Relaxed structures from a DFT study of the aqueous equilibrium [FeCl3(H2O)3]⁻ ⇌ [FeCl3(OH)]²⁻ + 2 H2O + H⁺

They can include metastable forms and fragments. Learned potentials proposed many of the starting structures.

A dissolved species (3 Cl, 1 Fe, 2 H and 1 O atoms, charge -1, quintet), relaxed in B3LYP-D4 in a continuum of water:
7
pbc="F F F"
Fe -0.743 0.366 0.119
Cl -2.291 -1.113 -0.79
Cl -0.95 0.489 2.436
Cl -0.3 2.322 -1.007
O 1.073 -0.732 -0.095
H 1.865 -0.369 0.335
H 1.347 -0.963 -0.998

A dissolved species (3 Cl, 1 Fe, 6 H and 3 O atoms, charge -1, quintet), relaxed in B3LYP-D4 in a continuum of water:
13
pbc="F F F"
Fe -0.626 -0.14 0.414
Cl -0.066 0.462 2.768
Cl -2.167 -1.926 0.647
Cl -2.137 1.743 -0.28
O 1.209 -1.431 0.612
O 0.952 1.456 -0.085
O -0.421 -0.466 -1.813
H 0.333 2.166 -0.339
H 1.942 -1.183 0.026
H -1.07 0.162 -2.176
H 1.52 -1.222 1.51
H -0.746 -1.342 -2.077
H 1.277 1.722 0.792

A dissolved species (3 Cl, 1 Fe, 4 H and 2 O atoms, charge -1, quintet), relaxed in B3LYP-D4 in a continuum of water:
10
pbc="F F F"
Fe 0.089 -0.066 0.056
Cl -1.111 -1.057 -1.749
Cl 1.945 -1.113 0.991
Cl -0.732 1.988 0.949
O -1.397 -1.103 1.431
O 1.326 1.092 -1.418
H -1.897 -0.402 1.881
H 1.854 0.524 -2.002
H 1.969 1.682 -0.994
H -2.045 -1.544 0.856

A dissolved species (3 Cl, 1 Fe, 4 H and 2 O atoms, charge -1, quintet), relaxed in B3LYP-D4 in a continuum of water:
10
pbc="F F F"
Fe -0.036 -0.784 -0.367
Cl -2.286 -1.359 0.081
Cl 0.349 -1.543 -2.605
Cl 1.503 -1.96 1.017
O -0.268 0.638 1.5
O 0.692 1.135 -1.043
H 0.316 0.218 2.154
H -1.167 0.441 1.813
H 0.579 1.324 -1.988
H 0.318 1.891 -0.562

A dissolved species (3 Cl, 1 Fe, 6 H and 3 O atoms, charge -1, quintet), relaxed in B3LYP-D4 in a continuum of water:
13
pbc="F F F"
Fe -0.487 0.463 -0.258
Cl 1.684 1.732 -0.589
Cl -2.085 -1.331 0.385
Cl -1.954 1.992 -1.338
O 1.064 -0.887 0.793
O -0.022 -0.758 -2.061
O -0.708 1.331 1.775
H -0.371 -1.657 -1.94
H 0.141 1.54 2.197
H 1.874 -0.459 0.458
H 0.929 -0.869 -2.223
H -1.138 0.69 2.365
H 1.073 -1.789 0.435

A dissolved species (3 Cl, 1 Fe, 4 H and 2 O atoms, charge -1, quintet), relaxed in B3LYP-D4 in a continuum of water:
10
pbc="F F F"
Fe 0.261 -0.191 0.109
Cl -1.161 -0.97 -1.642
Cl 2.042 -1.468 0.864
Cl -0.207 1.953 1.05
O -1.229 -1.047 1.576
O 1.463 0.884 -1.474
H -1.605 -0.313 2.09
H 1.375 1.839 -1.318
H 1.039 0.729 -2.334
H -1.978 -1.415 1.079

A dissolved species (3 Cl, 1 Fe, 6 H and 3 O atoms, charge -1, quintet), relaxed in B3LYP-D4 in a continuum of water:
13
pbc="F F F"
Fe -0.354 0.059 -0.567
Cl -0.748 2.483 -1.036
Cl 0.312 -0.787 -2.688
Cl -2.653 -0.845 -0.338
O 0.268 -1.829 0.512
O -0.66 0.737 1.585
O 1.755 0.788 -0.117
H 2.385 0.357 -0.718
H -0.834 1.687 1.464
H -0.545 -2.363 0.535
H 0.897 -2.354 -0.009
H -1.529 0.357 1.802
H 1.708 1.71 -0.425

A dissolved species (3 Cl, 1 Fe, 6 H and 3 O atoms, charge -1, quintet), relaxed in B3LYP-D4 in a continuum of water:
13
pbc="F F F"
Fe -0.548 -0.046 -0.531
Cl -0.887 2.363 -1.159
Cl 0.488 -1.019 -2.577
Cl -2.771 -0.865 -0.618
O 0.316 -1.896 0.431
O -0.813 0.725 1.583
O 1.566 0.744 -0.129
H 2.097 0.374 -0.855
H -1.068 1.652 1.435
H 0.795 -2.306 -0.31
H 0.993 -1.718 1.103
H -1.584 0.32 2.012
H 1.418 1.672 -0.385

A dissolved species with 12 outer waters (3 Cl, 1 Fe, 28 H and 14 O atoms, charge -1, quintet), relaxed in B3LYP-D4 in a continuum of water:
46
pbc="F F F"
Fe -0.488 1.877 -0.022
Cl -1.89 0.532 -1.52
Cl 1.595 0.768 0.42
Cl -1.077 4.072 0.715
O -1.511 1.05 1.668
O 0.43 2.896 -1.756
H -1.065 1.236 2.533
H 0.31 3.854 -1.665
H 0.077 2.657 -2.655
H -1.709 0.084 1.703
O -0.591 2.028 -4.109
H -1.221 1.462 -3.626
H 0.115 1.406 -4.413
O 1.664 -3.582 1.388
H 1.415 -2.778 1.908
H 2.632 -3.557 1.334
O 0.393 -3.437 -1.066
H 0.692 -2.614 -1.51
H 0.887 -3.469 -0.211
O 1.405 0.222 -4.741
H 1.356 -0.228 -3.864
H 2.277 0.646 -4.758
O 0.806 -1.32 2.725
H 1.054 -0.658 2.048
H -0.156 -1.463 2.57
O -2.093 -2.534 -0.491
H -1.195 -2.91 -0.706
H -2.084 -1.635 -0.879
O -0.139 1.386 3.999
H 0.45 0.628 3.843
H 0.381 2.194 3.758
O 3.323 3.107 1.806
H 2.904 2.406 1.266
H 3.586 3.787 1.166
O 0.922 -0.938 -2.272
H 0.013 -0.583 -2.176
H 1.407 -0.48 -1.557
O -4.183 -4.051 -1.471
H -4.035 -4.149 -2.424
H -3.422 -3.507 -1.156
O 1 3.747 3.191
H 0.369 3.926 2.465
H 1.856 3.581 2.73
O -1.863 -1.648 2.045
H -2 -2.073 1.158
H -2.597 -1.936 2.608

A dissolved species with 12 outer waters (3 Cl, 1 Fe, 28 H and 14 O atoms, charge -1, quintet), relaxed in B3LYP-D4 in a continuum of water:
46
pbc="F F F"
Fe -0.253 -0.991 -0.56
Cl -1.828 -1.625 -2.259
Cl 1.4 -2.304 0.52
Cl -0.608 1.331 0.063
O -1.687 -1.728 0.944
O 1.206 -0.329 -2.101
H -1.58 -1.348 1.857
H 1.059 0.612 -2.374
H 1.102 -0.87 -2.921
H -2.629 -1.558 0.682
O -1.568 -4.501 0.989
H -2.497 -4.762 1.066
H -1.589 -3.515 0.984
O 3.963 -0.345 0.653
H 3.273 -1.038 0.639
H 4.106 -0.144 -0.303
O 0.648 -1.992 -4.215
H 0.562 -1.555 -5.077
H -0.264 -2.03 -3.861
O 0.89 2.341 -2.611
H 0.23 2.41 -1.898
H 1.723 2.658 -2.188
O 3.222 2.941 -1.238
H 2.977 2.7 -0.31
H 3.674 3.797 -1.188
O -2.661 1.664 2.437
H -1.998 1.691 1.712
H -2.591 2.522 2.882
O 1.355 -0.327 3.142
H 1.645 0.523 2.766
H 1.423 -0.95 2.391
O -4.196 -1.31 -0.001
H -4.492 -0.409 0.281
H -3.85 -1.208 -0.905
O 2.391 1.858 1.174
H 2.94 1.049 1.012
H 1.504 1.642 0.822
O -1.391 -0.646 3.419
H -0.428 -0.439 3.392
H -1.843 0.206 3.245
O 3.984 0.345 -2.019
H 3.855 1.305 -1.857
H 3.067 0.007 -2.105
O -4.971 1.116 1.017
H -5.09 1.82 0.362
H -4.181 1.386 1.542

A dissolved species with 12 outer waters (3 Cl, 1 Fe, 26 H and 13 O atoms, charge -1, quintet), relaxed in B3LYP-D4 in a continuum of water:
43
pbc="F F F"
Fe -2.147 0.773 -1.24
Cl -3.156 -0.645 -2.79
Cl -3.443 1.085 0.679
Cl -1.455 2.682 -2.442
O -0.417 0 -0.451
H 0.393 0.586 -0.405
H -0.104 -0.881 -0.808
O 1.48 1.246 -3.056
H 1.735 1.314 -2.109
H 0.579 1.621 -3.071
O 1.58 -1.451 -3.542
H 2.504 -1.644 -3.76
H 1.547 -0.47 -3.402
O 2.757 0.325 1.931
H 2.58 -0.614 1.706
H 2.016 0.568 2.539
O -2.159 -3.106 -0.974
H -1.192 -2.938 -1.041
H -2.546 -2.443 -1.58
O 0.287 3.803 0.004
H 0.544 4.735 -0.074
H -0.268 3.612 -0.782
O 0.515 -2.367 -1.221
H 1.166 -2.462 -0.491
H 1.008 -2.133 -2.048
O 1.78 1.504 -0.311
H 1.423 2.39 -0.083
H 2.21 1.136 0.506
O 0.518 0.882 3.493
H 0.082 0.067 3.156
H 0.004 1.605 3.06
O -3.048 -2.147 1.462
H -2.758 -2.517 0.591
H -3.321 -1.233 1.254
O -1.058 2.78 2.215
H -1.787 2.274 1.806
H -0.589 3.19 1.454
O 1.884 -2.294 1.208
H 2.223 -3.077 1.668
H 1.008 -2.096 1.623
O -0.495 -1.259 2.056
H -1.383 -1.687 2.029
H -0.497 -0.712 1.239

A dissolved species with 12 outer waters (3 Cl, 1 Fe, 26 H and 13 O atoms, charge -1, quintet), relaxed in B3LYP-D4 in a continuum of water:
43
pbc="F F F"
Fe -2.436 0.371 -1.328
Cl -3.362 -1.778 -1.098
Cl -3.494 1.856 0.137
Cl -2.192 1.186 -3.494
O -0.519 0.178 -0.627
H -0.075 1.039 -0.413
H 0.117 -0.344 -1.182
O 2.169 -0.83 1.66
H 1.521 -1.552 1.497
H 1.633 -0.064 1.979
O -0.419 -3.221 -1.364
H 0.147 -2.53 -1.779
H -1.314 -2.83 -1.349
O -1.925 0.599 2.646
H -2.007 -0.365 2.42
H -2.402 1.057 1.923
O 0.333 -2.905 1.226
H 0.608 -3.757 1.596
H 0.105 -3.086 0.275
O -2.182 -2.018 1.959
H -2.617 -1.984 1.085
H -1.277 -2.361 1.763
O 0.982 1.003 -3.898
H 1.18 1.068 -4.845
H 0.014 1.148 -3.82
O 1.213 -1.195 -2.226
H 2.049 -0.996 -1.73
H 1.186 -0.541 -2.959
O 0.691 2.535 -0.069
H 1.419 2.514 -0.742
H 0.143 3.304 -0.286
O 3.351 -0.357 -0.765
H 2.938 -0.449 0.131
H 3.191 0.567 -1.047
O 0.726 1.382 2.477
H -0.216 1.098 2.554
H 0.758 1.879 1.632
O -2.996 1.207 5.112
H -2.239 1.462 5.66
H -2.604 0.986 4.232
O 2.586 2.112 -1.945
H 3.162 2.815 -2.281
H 2.057 1.797 -2.717

A dissolved species with 12 outer waters (3 Cl, 1 Fe, 30 H and 15 O atoms, charge -1, quintet), relaxed in B3LYP-D4 in a continuum of water:
49
pbc="F F F"
Fe -0.631 1.865 -0.331
Cl 1.195 3.669 -0.595
Cl -2.346 -0.148 0.122
Cl -2.373 3.268 -1.255
O 0.85 0.42 0.448
O -0.053 1.084 -2.295
O -0.927 2.487 1.72
H -0.45 0.201 -2.475
H -0.129 2.877 2.146
H 1.764 0.79 0.452
H 0.919 0.937 -2.365
H -1.274 1.809 2.349
H 0.919 -0.375 -0.147
O -3.111 -0.564 -4.381
H -3.52 0.033 -3.704
H -2.706 0.031 -5.03
O -1.904 0.451 3.293
H -2.35 0.096 2.5
H -1.061 -0.055 3.318
O 2.653 0.287 -2.401
H 2.301 -0.549 -2.026
H 3.068 0.725 -1.63
O 1.206 -3.822 0.566
H 0.314 -3.596 0.906
H 1.819 -3.461 1.248
O 1.417 3.709 2.534
H 1.544 3.819 1.565
H 2.095 3.068 2.798
O 0.464 -0.995 2.814
H 0.615 -0.43 2.019
H -0.107 -1.718 2.467
O -1.231 -2.807 1.509
H -1.657 -2.079 1.006
H -1.952 -3.258 1.976
O -1.258 -1.434 -2.547
H -1.755 -1.222 -1.73
H -1.881 -1.218 -3.284
O -4.172 0.895 -2.308
H -3.684 1.734 -2.155
H -3.861 0.354 -1.555
O 1.185 -1.731 -1.186
H 1.226 -2.545 -0.623
H 0.384 -1.811 -1.742
O 2.741 -2.567 2.552
H 2.001 -1.938 2.732
H 3.445 -2.022 2.17
O 3.334 1.56 0.041
H 2.878 2.414 -0.139
H 4.059 1.763 0.652

A dissolved species with 12 outer waters (3 Cl, 1 Fe, 30 H and 15 O atoms, charge -1, quintet), relaxed in B3LYP-D4 in a continuum of water:
49
pbc="F F F"
Fe -1.073 0.542 0.467
Cl 0.79 2.38 0.285
Cl -2.649 -1.448 0.898
Cl -2.789 2.016 -0.355
O 0.626 -0.729 1.179
O -0.638 -0.356 -1.484
O -1.302 1.207 2.556
H -0.51 -1.338 -1.465
H -0.473 1.027 3.053
H 1.424 -0.619 0.612
H 0.153 -0.03 -1.977
H -1.984 0.691 3.048
H 0.438 -1.697 1.212
O 2.401 2.601 3.028
H 1.963 2.619 2.148
H 3.347 2.52 2.83
O -2.967 -0.546 3.911
H -2.187 -0.873 4.419
H -2.957 -1.047 3.068
O -0.173 -3.052 -1.592
H -0.081 -3.323 -0.653
H 0.704 -3.186 -1.982
O 0.82 2.989 -2.851
H -0.135 2.876 -3.087
H 0.822 2.966 -1.871
O -0.237 -3.319 1.163
H -0.147 -3.985 1.862
H -1.151 -2.955 1.234
O 1.579 0.367 -2.976
H 1.407 1.342 -2.999
H 2.203 0.218 -2.236
O -2.011 -0.147 -3.945
H -1.71 -0.282 -3.021
H -1.23 -0.435 -4.47
O -1.854 2.57 -3.365
H -1.916 1.646 -3.706
H -2.166 2.485 -2.438
O 2.735 0.07 -0.436
H 2.365 0.954 -0.211
H 3.643 0.072 -0.095
O 1.097 0.259 3.704
H 1.651 1.066 3.585
H 1.076 -0.171 2.818
O -0.656 -1.142 5.321
H 0.02 -0.637 4.814
H -0.342 -2.059 5.315
O 0.42 -0.988 -5.063
H 0.714 -0.587 -5.894
H 0.941 -0.534 -4.36

A dissolved species with 12 outer waters (3 Cl, 1 Fe, 30 H and 15 O atoms, charge -1, quintet), relaxed in B3LYP-D4 in a continuum of water:
49
pbc="F F F"
Fe -0.588 -0.546 -0.886
Cl 0.755 1.097 -2.408
Cl -2.666 -0.424 -2.303
Cl -1.742 -2.192 0.768
O 0.244 -2.175 -1.968
O -1.113 1.16 0.253
O 1.157 -0.702 0.51
H 0.348 -2.996 -1.423
H 1.144 -1.98 -2.338
H -1.818 1.003 0.919
H -0.366 1.615 0.719
H 1.816 0.015 0.364
H 0.848 -0.614 1.449
O -3.272 0.393 1.881
H -3.008 -0.517 1.634
H -3.848 0.707 1.134
O 4.382 -1.143 -0.863
H 5.33 -1.337 -0.914
H 3.986 -1.84 -0.287
O 2.63 -1.369 -3.022
H 2.237 -0.472 -3.038
H 3.316 -1.316 -2.318
O -3.24 3.65 -0.803
H -2.58 3.704 -0.096
H -2.735 3.325 -1.591
O -1.461 1.357 3.745
H -2.178 1.136 3.108
H -1.086 2.188 3.414
O 3.016 1.213 -0.218
H 3.642 0.482 -0.423
H 2.488 1.33 -1.037
O 0.093 -0.832 2.993
H -0.588 -1.377 2.547
H -0.396 -0.028 3.288
O 0.5 -4.271 -0.225
H -0.191 -3.841 0.318
H 1.346 -3.934 0.145
O -2.011 2.569 -3.012
H -2.353 1.652 -2.906
H -1.052 2.434 -2.874
O -4.579 1.25 -0.342
H -4.168 2.138 -0.476
H -4.085 0.675 -0.965
O 0.986 2.46 1.425
H 1.063 2.219 2.362
H 1.79 2.09 1.008
O 2.784 -2.862 0.602
H 2.166 -2.084 0.631
H 3.056 -3.009 1.521

A dissolved species with 12 outer waters (3 Cl, 1 Fe, 30 H and 15 O atoms, charge -1, quintet), relaxed in B3LYP-D4 in a continuum of water:
49
pbc="F F F"
Fe 0.967 -0.656 -0.967
Cl 2.673 1.126 -1.624
Cl -0.395 -0.269 -2.957
Cl -0.592 -2.58 -0.036
O 2.231 -2.15 -1.939
O -0.156 0.712 0.311
O 2.231 -0.898 0.822
H 1.979 -3.094 -1.795
H 3.151 -2.057 -1.617
H -0.885 0.292 0.828
H 0.433 1.126 0.993
H 3.129 -1.203 0.586
H 1.891 -1.471 1.558
O 0.952 3.756 -1.317
H 1.486 2.95 -1.496
H 0.027 3.433 -1.345
O -3.747 0.695 -0.382
H -3.106 1.359 -0.718
H -3.581 -0.104 -0.943
O 0.968 -2.296 2.767
H 0.337 -2.607 2.089
H 0.522 -1.511 3.17
O -0.254 0.031 3.667
H -1.028 -0.008 3.07
H 0.36 0.658 3.231
O 4.554 -1.222 -0.699
H 4.335 -0.328 -1.036
H 5.519 -1.299 -0.731
O -2.276 -0.4 1.688
H -2.084 -1.284 1.323
H -2.907 0.01 1.046
O -3.058 -1.536 -1.851
H -2.57 -2.062 -1.188
H -2.32 -1.126 -2.355
O 1.309 -4.681 -1.388
H 0.915 -5.123 -2.156
H 0.555 -4.253 -0.928
O 2.035 4.057 1.196
H 1.575 4.023 0.32
H 1.548 4.714 1.715
O -1.573 2.332 -1.326
H -1.408 1.816 -2.137
H -1.054 1.818 -0.657
O 1.616 1.546 2.174
H 2.207 0.901 1.739
H 1.859 2.45 1.852
O -6.369 1.535 -0.546
H -6.574 1.637 -1.487
H -5.427 1.24 -0.526

A dissolved species (3 Cl, 1 Fe, 1 H and 1 O atoms, charge -2, quintet), relaxed in B3LYP-D4 in a continuum of water:
6
pbc="F F F"
Fe 0.087 -0.207 -0.261
Cl -1.446 -1.823 0.657
Cl 2.276 -0.649 0.594
Cl 0.152 -0.512 -2.602
O -0.543 1.535 0.326
H -0.526 1.657 1.286

A dissolved species (3 Cl, 1 Fe, 1 H and 1 O atoms, charge -2, quintet), relaxed in B3LYP-D4 in a continuum of water:
6
pbc="F F F"
Fe 0.054 0.284 -0.205
Cl -1.869 0.483 1.252
Cl -0.718 0.419 -2.454
Cl 1.459 2.16 0.169
O 0.794 -1.444 0.279
H 0.28 -1.902 0.959

A dissolved species with 12 outer waters (3 Cl, 1 Fe, 25 H and 13 O atoms, charge -2, quintet), relaxed in B3LYP-D4 in a continuum of water:
42
pbc="F F F"
Fe -0.541 -1.18 -1.192
Cl -1.481 -2.546 0.569
Cl 1.605 -2.111 -1.642
Cl -1.812 -1.689 -3.154
O -0.658 0.637 -0.545
H -1.164 0.823 0.275
O -4.005 -0.51 0.564
H -4.018 -0.161 -0.36
H -3.32 -1.208 0.549
O 2.824 -2.619 3.809
H 3.541 -2.105 3.379
H 2.01 -2.245 3.408
O -2.274 1.396 1.649
H -1.855 1.051 2.47
H -2.955 0.735 1.389
O -1.848 2.243 -2.219
H -1.771 3.156 -1.905
H -1.36 1.668 -1.541
O -0.405 1.05 -4.252
H -0.894 1.615 -3.608
H -0.794 0.165 -4.104
O 2.136 0.752 -3.169
H 1.247 0.88 -3.581
H 2.09 -0.148 -2.793
O 1.695 1.878 -0.607
H 1.965 1.619 -1.516
H 0.781 1.474 -0.536
O -3.976 0.451 -2.053
H -3.357 1.216 -2.091
H -3.455 -0.268 -2.465
O 0.712 -1.254 2.512
H 1.348 -0.822 1.89
H 0.069 -1.717 1.933
O -0.915 0.447 3.887
H -0.262 -0.135 3.421
H -0.386 1.158 4.278
O 2.618 -0.27 0.779
H 2.378 0.591 0.345
H 2.461 -0.929 0.072
O 4.678 -0.969 2.444
H 4.01 -0.664 1.783
H 5.339 -1.453 1.925

A dissolved species with 12 outer waters (3 Cl, 1 Fe, 25 H and 13 O atoms, charge -2, quintet), relaxed in B3LYP-D4 in a continuum of water:
42
pbc="F F F"
Fe 0.325 -1.861 0.009
Cl -1.592 -2.919 1.022
Cl 2.324 -2.602 1.107
Cl 0.47 -2.723 -2.183
O 0.018 0.021 0.404
H -0.501 0.107 1.228
O 2.608 -0.064 3.098
H 2.458 0.634 2.419
H 2.563 -0.893 2.579
O 2.085 1.522 0.895
H 1.878 2.459 0.764
H 1.248 0.999 0.661
O -1.576 -0.217 2.819
H -0.881 -0.244 3.526
H -1.653 -1.136 2.493
O 3.809 -0.129 -0.45
H 3.289 0.568 0.017
H 3.508 -0.956 -0.025
O -0.447 0.931 -5.217
H -0.073 1.433 -4.448
H -1.054 1.549 -5.652
O -1.787 -0.827 -3.524
H -1.33 -0.271 -4.198
H -1.108 -1.456 -3.211
O -1.643 1.004 -1.423
H -1.001 0.62 -0.756
H -1.711 0.331 -2.141
O 0.572 2.02 -2.913
H -0.191 1.785 -2.34
H 1.216 1.279 -2.787
O 0.409 -0.247 4.691
H 1.23 -0.139 4.142
H 0.383 0.534 5.265
O -4.007 0.721 3.702
H -3.128 0.376 3.413
H -3.989 0.659 4.668
O 2.318 -0.104 -2.771
H 1.766 -0.905 -2.68
H 2.89 -0.116 -1.964
O -3.628 -0.542 -0.022
H -3.017 0.073 -0.482
H -3.05 -1.275 0.265
